Relaxed structures: GaAs/Al0.4375Ga0.5625As on Al0.4375Ga0.5625As(001)

Each layer is strained to the substrate's lattice, and an alloy is one quasirandom cell.

A superlattice of the two layers (Al10As48Ga38), relaxed in r2SCAN:
96
Lattice="8.0002 0 0 0 8.0002 0 0 0 33.9099" pbc="T T T"
Ga 4.002 0 0.702
Ga 7.999 0.001 0.701
Ga 4.002 4 0.702
Ga 7.999 4 0.701
As 2 0 2.114
As 2 4 2.114
As 6 4.001 2.115
As 6.001 7.999 2.115
Ga 2 2 3.527
Ga 6 2 3.527
Ga 2 6 3.527
Ga 6 6 3.528
As 0 2 4.939
As 4 2 4.939
As 0 6 4.94
As 4 6 4.94
Ga 0 0 6.352
Ga 4 0 6.352
Ga 0 4 6.352
Ga 4 4 6.352
As 2 0 7.764
As 6 0 7.764
As 2 4 7.764
As 6 4 7.764
Ga 2 2 9.176
Ga 6 2 9.176
Ga 2 6 9.176
Ga 6 6 9.176
As 0 2 10.588
As 4 2 10.587
As 0 6 10.588
As 4 6 10.587
Ga 0 0 12
Ga 4 0 11.998
Ga 0 4 12
Ga 4 4 11.998
As 2.001 0 13.41
As 5.999 0 13.409
As 2.001 4 13.41
As 5.999 4 13.41
Ga 2.001 2 14.822
Ga 6 2 14.822
Ga 2 6 14.822
Ga 5.999 6 14.82
As 0 2 16.237
As 4 2 16.236
As 4.001 6 16.235
As 7.998 6 16.234
Al 0.001 4.002 17.642
Ga 4.001 4.002 17.65
Al 0.001 7.998 17.643
Ga 4.001 7.999 17.651
As 1.997 0.002 19.061
As 6.003 0 19.06
As 1.998 3.998 19.058
As 6.003 4 19.058
Al 2.002 2.002 20.473
Ga 5.997 2.001 20.477
Ga 2.002 5.998 20.472
Ga 5.997 5.998 20.474
As 0.002 1.998 21.886
As 3.999 2 21.888
As 0 6.002 21.886
As 4 6 21.888
Al 7.999 0 23.3
Ga 4.002 4.001 23.301
Ga 7.999 4.002 23.298
Ga 4.002 7.999 23.302
As 1.998 0.001 24.715
As 6.002 0.001 24.717
As 2.001 4 24.717
As 6 3.998 24.718
Al 2.001 1.999 26.128
Al 5.999 1.998 26.133
Al 1.999 6.001 26.124
Ga 5.997 5.999 26.129
As 0.001 2 27.543
As 3.999 2.002 27.543
As 0.002 6 27.542
As 3.997 5.999 27.542
Al 0 4.002 28.954
Ga 4.002 4.002 28.962
Al 0 7.999 28.954
Ga 4.002 7.999 28.961
As 1.997 0.001 30.371
As 6.003 0 30.371
As 1.997 3.999 30.371
As 6.004 4 30.372
Al 2.004 2 31.784
Ga 5.998 2 31.788
Ga 2.002 6 31.785
Ga 5.997 6 31.786
As 0.003 2 33.196
As 3.999 2 33.199
As 0 6 33.198
As 4 6 33.2
